Relaxed surfaces of Pt3Au3Al4Zn2 (P-3m1)

Miller indices refer to the conventional cell with roughly a = 4.4 Å, c = 10.8 Å. A slab's termination, or an adsorbate's site, needn't be the most stable one. Unless it was free, the lattice is the bulk crystal's, which may come from another functional.

A (11-20) slab with H added as an adsorbate (16 Al, 12 Au, 1 H, 12 Pt and 8 Zn atoms), relaxed in RPBE with the first 24 atoms held:
49
Lattice="7.7238 0 0 0 11.0503 0 0 0 20.909" pbc="T T F"
Au 5.103 1.796 5.523
Au 0 5.525 5.543
Au 2.62 9.254 5.523
Zn 0.012 2.746 5.644
Zn 7.711 8.304 5.644
Al 2.582 0.925 5.917
Al 5.186 4.535 5.929
Al 2.538 6.515 5.929
Al 5.142 10.125 5.917
Pt 2.566 3.799 6.016
Pt 5.158 7.251 6.016
Pt 0 0 6.129
Al 1.159 4.598 7.944
Al 6.564 6.452 7.944
Al 6.329 1.079 7.961
Zn 3.927 2.686 7.962
Zn 3.797 8.364 7.962
Al 1.394 9.971 7.961
Au 1.281 1.832 8.103
Au 3.862 5.525 8.114
Au 6.443 9.218 8.103
Pt 3.862 0 8.343
Pt 6.378 3.808 8.311
Pt 1.345 7.242 8.311
Pt 0.063 11.003 10.017
Pt 2.5 3.807 10.087
Pt 5.189 7.258 10.078
Au 5.159 1.779 10.317
Au 7.699 5.531 10.323
Al 2.477 1.096 10.426
Zn 0.054 2.647 10.443
Al 5.013 4.58 10.446
Au 2.567 9.122 10.374
Al 5.267 9.985 10.437
Al 2.66 6.426 10.499
Zn 7.661 8.329 10.512
Pt 3.816 11.019 12.259
Pt 6.366 3.698 12.378
Al 1.223 10.322 12.411
Al 1.286 4.451 12.487
Al 6.328 6.496 12.505
Al 6.354 0.997 12.623
Pt 1.122 6.997 12.574
Zn 3.949 8.291 12.676
Zn 3.792 2.721 12.789
Au 3.893 5.524 12.82
Au 6.532 9.368 12.87
Au 1.176 1.868 13.008
H 1.42 7.221 14.13

A (11-20) slab (16 Al, 12 Au, 12 Pt and 8 Zn atoms), relaxed in RPBE with the first 24 atoms held:
48
Lattice="7.7238 0 0 0 11.0503 0 0 0 20.909" pbc="T T F"
Au 5.103 1.796 5.523
Au 0 5.525 5.543
Au 2.62 9.254 5.523
Zn 0.012 2.746 5.644
Zn 7.711 8.304 5.644
Al 2.582 0.925 5.917
Al 5.186 4.535 5.929
Al 2.538 6.515 5.929
Al 5.142 10.125 5.917
Pt 2.566 3.799 6.016
Pt 5.158 7.251 6.016
Pt 0 0 6.129
Al 1.159 4.598 7.944
Al 6.564 6.452 7.944
Al 6.329 1.079 7.961
Zn 3.927 2.686 7.962
Zn 3.797 8.364 7.962
Al 1.394 9.971 7.961
Au 1.281 1.832 8.103
Au 3.862 5.525 8.114
Au 6.443 9.218 8.103
Pt 3.862 0 8.343
Pt 6.378 3.808 8.311
Pt 1.345 7.242 8.311
Pt 7.717 0.006 10.06
Pt 2.507 3.804 10.086
Pt 5.207 7.246 10.089
Au 5.143 1.839 10.309
Au 0 5.533 10.3
Au 2.582 9.227 10.306
Al 2.457 1.086 10.462
Zn 0.057 2.691 10.466
Al 5.021 4.607 10.464
Al 2.696 6.451 10.467
Zn 7.668 8.365 10.45
Al 5.264 9.972 10.455
Pt 3.855 0.001 12.276
Pt 6.404 3.82 12.404
Pt 1.307 7.264 12.398
Al 6.447 0.888 12.491
Al 1.304 4.532 12.492
Al 6.397 6.498 12.498
Al 1.281 10.116 12.512
Zn 3.867 8.29 12.743
Zn 3.855 2.728 12.774
Au 1.217 1.787 12.899
Au 3.828 5.494 12.853
Au 6.492 9.215 12.898

A (11-20) slab with CO added as an adsorbate (16 Al, 12 Au, 1 C, 1 O, 12 Pt and 8 Zn atoms), relaxed in RPBE with the first 24 atoms held:
50
Lattice="7.7238 0 0 0 11.0503 0 0 0 20.909" pbc="T T F"
Au 5.103 1.796 5.523
Au 0 5.525 5.543
Au 2.62 9.254 5.523
Zn 0.012 2.746 5.644
Zn 7.711 8.304 5.644
Al 2.582 0.925 5.917
Al 5.186 4.535 5.929
Al 2.538 6.515 5.929
Al 5.142 10.125 5.917
Pt 2.566 3.799 6.016
Pt 5.158 7.251 6.016
Pt 0 0 6.129
Al 1.159 4.598 7.944
Al 6.564 6.452 7.944
Al 6.329 1.079 7.961
Zn 3.927 2.686 7.962
Zn 3.797 8.364 7.962
Al 1.394 9.971 7.961
Au 1.281 1.832 8.103
Au 3.862 5.525 8.114
Au 6.443 9.218 8.103
Pt 3.862 0 8.343
Pt 6.378 3.808 8.311
Pt 1.345 7.242 8.311
Pt 0.22 10.984 9.982
Pt 2.479 3.761 10.074
Pt 5.107 7.227 10.11
Au 7.648 5.628 10.22
Al 2.565 1.075 10.322
Au 5.218 1.77 10.278
Al 4.863 9.77 10.389
Zn 0.053 2.598 10.52
Al 4.962 4.507 10.48
Al 2.58 6.388 10.466
Zn 7.625 8.465 10.75
Au 2.679 8.571 11.827
Pt 3.811 0.062 12.304
Pt 6.611 4.127 12.406
Al 1.448 4.182 12.439
Al 1.336 10.752 12.387
Al 5.859 6.543 12.495
Au 6.552 10.564 12.519
Pt 0.763 6.648 12.639
Al 5.408 1.989 12.941
Au 3.923 4.39 13.111
Zn 4.862 8.744 13.367
Au 0.27 1.86 13.454
Zn 2.82 2.054 13.622
C 0.988 7.053 14.479
O 1.132 7.277 15.606

A (11-20) slab (16 Al, 12 Au, 12 Pt and 8 Zn atoms), relaxed in RPBE with the first 24 atoms held:
48
Lattice="7.7238 0 0 0 11.0503 0 0 0 20.909" pbc="T T F"
Au 5.103 1.796 5.523
Au 0 5.525 5.543
Au 2.62 9.254 5.523
Zn 0.012 2.746 5.644
Zn 7.711 8.304 5.644
Al 2.582 0.925 5.917
Al 5.186 4.535 5.929
Al 2.538 6.515 5.929
Al 5.142 10.125 5.917
Pt 2.566 3.799 6.016
Pt 5.158 7.251 6.016
Pt 0 0 6.129
Al 1.159 4.598 7.944
Al 6.564 6.452 7.944
Al 6.329 1.079 7.961
Zn 3.927 2.686 7.962
Zn 3.797 8.364 7.962
Al 1.394 9.971 7.961
Au 1.281 1.832 8.103
Au 3.862 5.525 8.114
Au 6.443 9.218 8.103
Pt 3.862 0 8.343
Pt 6.378 3.808 8.311
Pt 1.345 7.242 8.311
Pt 0.242 11.013 9.994
Pt 2.495 3.796 10.077
Au 7.627 5.551 10.127
Pt 5.133 7.24 10.105
Al 2.594 1.11 10.322
Au 5.248 1.795 10.262
Al 4.887 9.781 10.404
Al 2.621 6.487 10.491
Zn 0.08 2.639 10.57
Al 4.987 4.531 10.551
Zn 7.716 8.491 10.7
Au 2.752 8.609 12.081
Pt 3.889 0.135 12.296
Pt 0.909 6.676 12.439
Al 1.406 10.782 12.389
Al 1.54 4.258 12.463
Pt 6.716 4.255 12.494
Al 6.027 6.667 12.457
Au 6.627 10.644 12.549
Al 5.502 2.088 12.898
Au 4 4.504 13.14
Au 0.366 1.931 13.442
Zn 5.008 8.824 13.427
Zn 2.921 2.131 13.611
